Relaxed crystal structures

Ti2IrCuGe2 (I-42d), relaxed in HSE06:
{"group": "I-42d", "cell": {"a": 5.822, "c": 11.623}, "sites": [["Cu", "4a", 0, 0, 0], ["Ir", "4b", 0, 0, 0.5], ["Ge", "8d", 0.244, 0.25, 0.125], ["Ti", "8d", 0.7487, 0.25, 0.125]]}

Ti2IrCuGe2 (I-42d), relaxed in r2SCAN:
{"group": "I-42d", "cell": {"a": 5.831, "c": 11.637}, "sites": [["Cu", "4a", 0, 0, 0], ["Ir", "4b", 0, 0, 0.5], ["Ge", "8d", 0.2432, 0.25, 0.125], ["Ti", "8d", 0.7503, 0.25, 0.125]]}

CuGe2Si4As3 (Imm2), relaxed in HSE06:
{"group": "Imm2", "cell": {"a": 3.888, "b": 19.432, "c": 5.555}, "sites": [["Cu", "2a", 0, 0, 0], ["As", "2b", 0, 0.5, 0.7403], ["As", "4d", 0, 0.0976, 0.7385], ["Si", "4d", 0, 0.4018, -0.0203], ["Si", "4d", 0, 0.2011, -0.0356], ["Ge", "4d", 0, 0.3029, 0.7176]]}

CuAlGe2Si4As4 (C222), relaxed in HSE06:
{"group": "C222", "cell": {"a": 5.516, "b": 16.778, "c": 5.517}, "sites": [["Cu", "2a", 0, 0, 0], ["Al", "2c", 0.5, 0, 0.5], ["As", "8l", 0.2419, 0.0835, 0.243], ["Si", "4g", 0, 0.3331, 0], ["Si", "4h", 0, 0.1679, 0.5], ["Ge", "4k", 0.25, 0.25, 0.7529]]}

CuAlGeSiAs4 (I-4), relaxed in HSE06:
{"group": "I-4", "cell": {"a": 5.6, "c": 11.064}, "sites": [["Si", "2a", 0, 0, 0], ["Ge", "2c", 0, 0.5, 0.25], ["Al", "2b", 0, 0, 0.5], ["Cu", "2d", 0, 0.5, 0.75], ["As", "8g", 0.2373, 0.2471, 0.8734]]}

Hf2IrCuGe2 (I-42d), relaxed in HSE06:
{"group": "I-42d", "cell": {"a": 6.027, "c": 12.028}, "sites": [["Cu", "4a", 0, 0, 0], ["Ir", "4b", 0, 0, 0.5], ["Ge", "8d", 0.2508, 0.25, 0.125], ["Hf", "8d", 0.754, 0.25, 0.125]]}

CuGeSiBAs4 (I-4), relaxed in HSE06:
{"group": "I-4", "cell": {"a": 5.351, "c": 10.651}, "sites": [["Ge", "2a", 0, 0, 0], ["Si", "2c", 0, 0.5, 0.25], ["B", "2b", 0, 0, 0.5], ["Cu", "2d", 0, 0.5, 0.75], ["As", "8g", 0.2762, 0.282, 0.8783]]}

Cu2BeGe2Si3As8 (P-4), relaxed in HSE06:
{"group": "P-4", "cell": {"a": 5.489, "c": 10.982}, "sites": [["Si", "1a", 0, 0, 0], ["Si", "1b", 0, 0, 0.5], ["Be", "1c", 0.5, 0.5, 0], ["Si", "1d", 0.5, 0.5, 0.5], ["Ge", "2g", 0, 0.5, 0.2394], ["Cu", "2g", 0, 0.5, 0.7544], ["As", "4h", 0.2503, 0.2662, 0.8828], ["As", "4h", 0.7442, 0.7546, 0.3715]]}

CuAl2GeSiAs5 (C2), relaxed in HSE06:
{"group": "C2", "cell": {"a": 5.613, "b": 27.762, "c": 5.634, "beta": 89.93}, "sites": [["Si", "2a", 0, 0, 0], ["Al", "2b", 0, 0.4999, 0.5], ["Ge", "2a", 0, 0.599, 0], ["Cu", "2b", 0, 0.0997, 0.5], ["Al", "2a", 0, 0.198, 0], ["Si", "2b", 0, 0.6988, 0.5], ["Cu", "2a", 0, 0.7974, 0], ["Ge", "2b", 0, 0.2978, 0.5], ["Al", "2a", 0, 0.398, 0], ["Al", "2b", 0, 0.8951, 0.5], ["As", "4c", 0.7649, 0.0502, 0.2491], ["As", "4c", 0.7457, 0.148, 0.7372], ["As", "4c", 0.2602, 0.2484, 0.7482], ["As", "4c", 0.2498, 0.3465, 0.2427], ["As", "4c", 0.7373, 0.4497, 0.2459]]}

CuGaGeSiAs4 (I-4), relaxed in HSE06:
{"group": "I-4", "cell": {"a": 5.594, "c": 11.089}, "sites": [["Si", "2a", 0, 0, 0], ["Ge", "2c", 0, 0.5, 0.25], ["Ga", "2b", 0, 0, 0.5], ["Cu", "2d", 0, 0.5, 0.75], ["As", "8g", 0.2366, 0.2478, 0.873]]}

Cu2AlGe2Si2BAs8 (P-4), relaxed in HSE06:
{"group": "P-4", "cell": {"a": 5.456, "c": 10.969}, "sites": [["Si", "1a", 0, 0, 0], ["Al", "1b", 0, 0, 0.5], ["B", "1c", 0.5, 0.5, 0], ["Si", "1d", 0.5, 0.5, 0.5], ["Ge", "2g", 0, 0.5, 0.2413], ["Cu", "2g", 0, 0.5, 0.758], ["As", "4h", 0.2608, 0.2768, 0.8863], ["As", "4h", 0.7404, 0.7515, 0.3698]]}

CuAlGeSiAs4 (Pc), relaxed in HSE06:
{"group": "Pn", "cell": {"a": 7.897, "b": 6.772, "c": 6.49, "beta": 90.01}, "sites": [["Al", "2a", 0, 0.1649, 0], ["Ge", "2a", 0.5034, 0.1693, 0.0002], ["Cu", "2a", 0.2507, 0.6608, 0.0032], ["Si", "2a", 0.7502, 0.6769, -0.0011], ["As", "2a", -0.0007, 0.1721, 0.3815], ["As", "2a", 0.5019, 0.1784, 0.3789], ["As", "2a", 0.2503, 0.6508, 0.3706], ["As", "2a", 0.7532, 0.6663, 0.3654]]}

CuAlGeSiAs4 (I-4), relaxed in HSE06:
{"group": "I-4", "cell": {"a": 5.545, "c": 11.28}, "sites": [["Cu", "2a", 0, 0, 0], ["Si", "2c", 0, 0.5, 0.25], ["Al", "2b", 0, 0, 0.5], ["Ge", "2d", 0, 0.5, 0.75], ["As", "8g", 0.2499, 0.2367, 0.8772]]}
